Relaxed structures: Sc5As4Se

One point defect at a time was put into Sc5As4Se: Sc vacancy (next to 4 As and 2 Se); Sc vacancy (next to 5 As and 1 Se); Sc interstitial. The perfect cell has 30 atoms. Its lattice was held, and the atoms relaxed.

A neutral Sc vacancy (next to 4 As and 2 Se) in Sc5As4Se (I4/m), 30-atom cell, relaxed in r2SCAN:
{"group": "I4/m", "cell": {"a": 8.652, "c": 16.407}, "sites": [["As", "8h", 0.103, 0.6985, 0], ["As", "16i", 0.1009, 0.7007, 0.3327], ["Sc", "4e", 0, 0, 0.3317], ["Sc", "8h", 0.1048, 0.692, 0.5], ["Sc", "16i", 0.1017, 0.6976, 0.1636], ["Se", "2b", 0, 0, 0.5], ["Se", "4e", 0, 0, 0.1678]]}

A neutral Sc vacancy (next to 4 As and 2 Se) in Sc5As4Se (I4/m), 30-atom cell, relaxed in PBEsol:
{"group": "I4/m", "cell": {"a": 8.55, "c": 16.22}, "sites": [["As", "8h", 0.1016, 0.7032, 0], ["As", "16i", 0.1006, 0.7008, 0.3328], ["Sc", "4e", 0, 0, 0.3312], ["Sc", "8h", 0.1026, 0.6937, 0.5], ["Sc", "16i", 0.1011, 0.6984, 0.1643], ["Se", "2b", 0, 0, 0.5], ["Se", "4e", 0, 0, 0.1654]]}

A neutral Sc vacancy (next to 5 As and 1 Se) in Sc5As4Se (I4/m), 30-atom cell, relaxed in r2SCAN:
29
Lattice="0 8.6516 0 8.6516 0 0 4.3258 -4.3258 -8.2033" pbc="T T T"
Sc 5.237 -1.689 -5.511
As 11.232 -0.883 -5.459
Sc 8.638 -0.038 -5.509
As 6.072 0.875 -5.459
Sc 3.436 1.679 -5.468
As 9.517 2.581 -5.462
Sc 6.975 3.47 -5.517
Se 4.327 4.333 -5.459
Sc 10.301 5.217 -5.511
As 7.775 -2.581 -5.443
As 3.449 1.745 -2.76
Sc 2.649 -0.855 -2.686
Se 8.653 0.007 -2.744
Sc 5.975 0.891 -2.693
Sc 9.563 2.637 -2.692
As 6.906 3.443 -2.744
Sc 4.313 4.288 -2.695
As 1.746 5.201 -2.744
Sc 7.762 6.004 -2.735
As 5.192 6.907 -2.741
Sc 0.036 0.023 0
As 6.099 0.861 0
As 0.874 2.598 0
Sc 6.955 3.41 0
Se 4.343 4.361 0
Sc 1.695 5.192 0
As 7.776 6.068 0
Sc 5.188 6.987 0
As 2.579 7.771 0

A neutral Sc vacancy (next to 5 As and 1 Se) in Sc5As4Se (I4/m), 30-atom cell, relaxed in PBEsol:
29
Lattice="0 8.5502 0 8.5502 0 0 4.2751 -4.2751 -8.1102" pbc="T T T"
As 7.684 -2.553 -5.428
Sc 5.164 -1.678 -5.439
As 11.106 -0.87 -5.399
Sc 8.54 -0.031 -5.438
As 5.998 0.868 -5.399
Sc 3.403 1.67 -5.395
As 9.408 2.548 -5.401
Sc 6.88 3.431 -5.443
Se 4.271 4.279 -5.398
Sc 10.198 5.147 -5.439
Sc 2.605 -0.844 -2.668
Se 8.546 0.004 -2.712
Sc 5.923 0.872 -2.671
As 3.409 1.722 -2.682
Sc 9.439 2.597 -2.671
As 6.831 3.405 -2.711
Sc 4.265 4.245 -2.672
As 1.722 5.143 -2.711
Sc 7.678 5.945 -2.715
As 5.133 6.823 -2.709
Sc 0.018 0.023 0
As 5.983 0.861 0
As 0.902 2.559 0
Sc 6.873 3.378 0
Se 4.285 4.276 0
Sc 1.691 5.138 0
As 7.687 5.995 0
Sc 5.122 6.881 0
As 2.559 7.726 0

A neutral Sc interstitial in Sc5As4Se (I4/m), 30-atom cell, relaxed in r2SCAN:
31
Lattice="0 8.6516 0 8.6516 0 0 4.3258 -4.3258 -8.2033" pbc="T T T"
As 10.313 -3.434 -8.202
Sc 9.557 2.653 -8.19
As 6.953 3.455 -8.153
As 12.077 1.703 -8.142
Sc 6.145 0.669 -7.96
Sc 4.159 -4.082 -7.886
As 7.764 -2.597 -5.554
Sc 5.216 -1.68 -5.471
As 11.237 -0.875 -5.542
Sc 8.663 -0.005 -5.524
As 9.536 2.584 -5.474
Sc 10.304 5.216 -5.502
As 6.077 0.872 -5.386
Sc 3.444 1.679 -5.432
Sc 6.983 3.413 -5.444
Se 4.319 4.318 -5.358
Sc 2.91 -0.756 -2.974
Sc 7.567 5.782 -2.988
Se 8.607 0.142 -2.835
Sc 9.548 2.681 -2.754
As 1.787 5.196 -2.786
Sc 5.955 0.858 -2.717
As 3.45 1.802 -2.734
As 6.889 3.342 -2.73
Sc 4.362 4.321 -2.71
As 5.245 6.882 -2.727
Sc 0.811 6.998 -1.413
Sc 3.419 1.706 -0.022
As 0.869 2.59 -0.01
Sc 6.968 3.407 -0.009
Se 4.381 4.319 -0.005

A neutral Sc interstitial in Sc5As4Se (I4/m), 30-atom cell, relaxed in PBEsol:
31
Lattice="0 8.5502 0 8.5502 0 0 4.2751 -4.2751 -8.1102" pbc="T T T"
As 10.182 -3.397 -8.108
Sc 9.443 2.61 -8.097
As 6.879 3.424 -8.056
As 11.931 1.668 -8.042
Sc 6.08 0.67 -7.878
Sc 12.658 -4.043 -7.796
As 7.675 -2.567 -5.498
As 11.106 -0.865 -5.484
Sc 8.561 -0.008 -5.469
Sc 5.151 -1.671 -5.409
Sc 3.408 1.667 -5.365
As 9.423 2.554 -5.411
Sc 6.891 3.38 -5.378
Sc 10.194 5.149 -5.439
As 6.004 0.861 -5.321
Se 4.269 4.266 -5.29
Sc 7.496 5.72 -2.953
Sc 2.86 -0.744 -2.936
Se 8.499 0.148 -2.812
As 1.779 5.135 -2.754
Sc 5.884 0.837 -2.679
As 3.409 1.787 -2.703
Sc 9.434 2.65 -2.723
As 6.812 3.296 -2.7
Sc 4.322 4.273 -2.672
As 5.183 6.8 -2.695
Sc 0.795 6.924 -1.396
Sc 3.377 1.703 -0.03
As 0.854 2.562 -0.013
Sc 6.876 3.362 -0.015
Se 4.336 4.27 -0.007
